Relaxed surfaces of Bi4O7 (P-1)

Miller indices refer to the conventional cell with roughly a = 6.7 Å, b = 7.0 Å, c = 7.8 Å, alpha = 72.6°, beta = 88.8°, gamma = 76.9°. A slab's termination, or an adsorbate's site, needn't be the most stable one. Unless it was free, the lattice is the bulk crystal's, which may come from another functional.

A (102) slab (32 Bi and 56 O atoms), relaxed in r2SCAN+rVV10 with the first 38 atoms held:
88
Lattice="6.9489 0 0 -0.73 15.3885 0 0 0 26.2638" pbc="T T F"
O -0.422 11.374 10.732
O 0.082 0.555 11.031
O 4.437 2.041 11.021
O 0.333 3.901 11.094
Bi 1.539 2.114 11.463
Bi 4.889 4.141 11.534
Bi 0.96 9.878 11.467
Bi 5.03 0.145 11.552
Bi 1.421 5.801 11.637
Bi 4.665 7.839 11.552
Bi 4.441 11.537 11.571
Bi 0.842 13.565 11.642
O 2.048 11.777 12.01
O 4.893 13.638 12.083
O 2.299 15.123 12.074
O 2.803 4.304 12.372
O 5.65 6.3 12.599
O 5.65 9.363 12.631
O 2.92 7.746 12.715
O 0.992 2.197 13.549
O 5.211 0.581 13.633
O 5.211 3.644 13.665
O 1.11 5.64 13.891
O 0.884 10.209 14.19
O 5.238 11.695 14.18
O 1.135 13.555 14.254
Bi 2.492 4.143 14.626
Bi 2.34 11.768 14.622
Bi 6.196 2.105 14.712
Bi 5.972 5.803 14.73
Bi 5.831 9.799 14.712
Bi 5.691 13.795 14.693
Bi 2.952 0.066 14.797
Bi 2.373 7.83 14.801
O 3.579 6.042 15.17
O 6.424 7.903 15.243
O 3.83 9.389 15.233
O 3.604 13.958 15.532
O 2.133 11.928 7.326
O 4.963 13.833 7.395
O 2.166 15.24 7.534
O 5.889 1.699 7.809
O 2.904 7.727 7.829
O 5.575 6.322 8.114
O 5.777 9.678 8.083
Bi 3.081 13.505 8.222
Bi 3.495 9.946 8.338
Bi 0.01 7.924 8.369
Bi 6.158 15.364 8.423
Bi 3.784 1.652 8.486
Bi 3.563 5.942 8.46
Bi 0.079 11.594 8.508
O 4.091 3.99 8.571
Bi 0.12 3.819 8.715
O 1.529 5.443 8.999
O 1.442 2.251 9.06
O 1.352 10.028 9.274
O 4.035 11.96 9.427
O 4.083 15.109 9.517
O 1.36 13.394 9.556
O 3.688 6.264 10.531
O 6.504 7.905 10.46
O 3.745 9.357 10.459
O 0.225 3.68 15.733
O 0.167 0.587 15.805
O 4.357 2.039 15.804
O 6.049 10.224 16.746
O 1.822 11.939 16.707
O 6.096 13.372 16.837
O 1.831 15.304 16.989
O 2.47 7.693 17.203
O 2.384 4.501 17.264
Bi 3.792 6.125 17.548
O -0.178 5.954 17.693
Bi 0.349 4.002 17.803
Bi 0.128 8.292 17.777
Bi 3.973 9.969 17.841
Bi 3.103 13.738 17.755
Bi 3.903 2.02 17.894
Bi -0.313 15.387 17.926
Bi 0.101 11.828 18.042
O 5.286 3.622 18.15
O 5.084 0.266 18.181
O 1.008 2.217 18.435
O 4.972 8.245 18.455
O 1.016 10.092 18.729
O 5.168 11.5 18.869
O 1.049 13.405 18.938

A (102) slab (48 Bi and 84 O atoms), relaxed in r2SCAN+rVV10 with the first 44 atoms held:
132
Lattice="6.9489 0 0 -0.73 15.3885 0 0 0 32.5825" pbc="T T F"
O 0.992 2.197 13.549
O 5.211 0.581 13.633
O 5.211 3.644 13.665
O 1.11 5.64 13.891
O 0.884 10.209 14.19
O 5.238 11.695 14.18
O 1.135 13.555 14.254
Bi 2.492 4.143 14.626
Bi 2.34 11.768 14.622
Bi 6.196 2.105 14.712
Bi 5.972 5.803 14.73
Bi 5.831 9.799 14.712
Bi 5.691 13.795 14.693
Bi 2.952 0.066 14.797
Bi 2.373 7.83 14.801
O 3.579 6.042 15.17
O 6.424 7.903 15.243
O 3.83 9.389 15.233
O 3.604 13.958 15.532
O 0.232 0.565 15.758
O 0.232 3.628 15.79
O 4.451 2.012 15.874
O 1.794 11.851 16.708
O 6.013 10.235 16.792
O 6.013 13.298 16.824
O 1.911 15.294 17.051
O 2.415 4.475 17.35
O -0.179 5.96 17.34
O 2.666 7.821 17.413
Bi 3.872 6.033 17.781
Bi 3.293 13.797 17.786
Bi 0.554 0.068 17.889
Bi 0.414 4.064 17.871
Bi 0.273 8.061 17.853
Bi 0.049 11.759 17.871
Bi 3.904 2.096 17.961
Bi 3.753 9.72 17.956
O 5.11 0.308 18.329
O 1.006 2.169 18.402
O 5.361 3.654 18.392
O 5.135 8.223 18.691
O 1.033 10.219 18.917
O 1.033 13.282 18.95
O 5.252 11.666 19.034
O 2.172 11.956 7.3
O 4.961 13.916 7.298
O 3.055 7.721 7.736
O 2.115 15.229 7.658
O 6.128 1.719 8.023
O 5.839 9.604 8.095
O 4.062 3.971 8.18
Bi 3.147 13.523 8.206
Bi 3.626 9.892 8.287
Bi 3.847 1.719 8.445
Bi 3.646 5.931 8.43
O 5.693 6.268 8.369
Bi 0.106 7.902 8.408
Bi 0.243 11.611 8.498
Bi 6.22 15.276 8.512
Bi 0.298 3.741 8.663
O 1.72 2.241 9.125
O 1.665 5.479 9.138
O 1.442 10.017 9.288
O 4.137 11.948 9.36
O 4.15 14.997 9.539
O 1.448 13.267 9.592
O 3.83 9.301 10.407
O 3.747 6.261 10.533
O -0.299 7.968 10.515
O 4.342 1.99 10.814
O -0.3 11.412 10.786
O 0.249 3.798 10.866
O 0.07 0.545 10.988
Bi 1.632 2.024 11.441
Bi 4.76 7.828 11.542
Bi 1.034 9.865 11.477
Bi 4.489 11.54 11.481
Bi 5.022 0.122 11.563
Bi 4.909 4.14 11.57
Bi 1.563 5.871 11.558
Bi 0.866 13.481 11.66
O 2.293 15.14 12.048
O 2.152 11.801 12.095
O 4.903 13.616 12.085
O 2.789 4.265 12.334
O 5.63 6.215 12.57
O 5.677 9.335 12.644
O 2.966 7.714 12.686
O 0.568 4.529 19.938
O 3.279 6.15 19.896
O 0.615 7.648 20.012
O 3.455 9.598 20.249
O 1.342 0.247 20.497
O 4.093 2.063 20.488
O 3.222 14.112 20.534
Bi 5.378 0.382 20.923
Bi 1.485 6.035 21.04
Bi 4.682 7.993 21.024
Bi 1.336 9.723 21.012
Bi 1.223 13.742 21.02
Bi 1.755 2.323 21.102
Bi 5.211 3.999 21.105
Bi 4.613 11.84 21.142
O 6.175 13.318 21.594
O 5.996 10.066 21.717
O 6.544 2.451 21.796
O 1.903 11.873 21.768
O 2.498 7.603 22.049
O 6.544 5.896 22.067
O 2.415 4.563 22.175
O 4.797 0.596 22.99
O 1.364 14.255 23.043
O 2.107 1.915 23.223
O 4.803 3.847 23.294
O 4.58 8.385 23.445
O 4.525 11.623 23.457
Bi 5.946 10.122 23.919
Bi 6.001 2.252 24.085
Bi 2.397 12.145 24.137
Bi 6.243 13.975 24.07
Bi 6.139 5.962 24.174
O 0.552 7.595 24.213
Bi 2.599 7.932 24.152
Bi 2.619 3.972 24.295
Bi 3.098 0.34 24.376
O 2.182 9.892 24.403
O 0.405 4.259 24.487
O 0.117 12.145 24.56
O 3.19 6.142 24.846
O 3.4 14.023 24.925
O 4.073 1.907 25.283
O 0.554 15.335 25.285
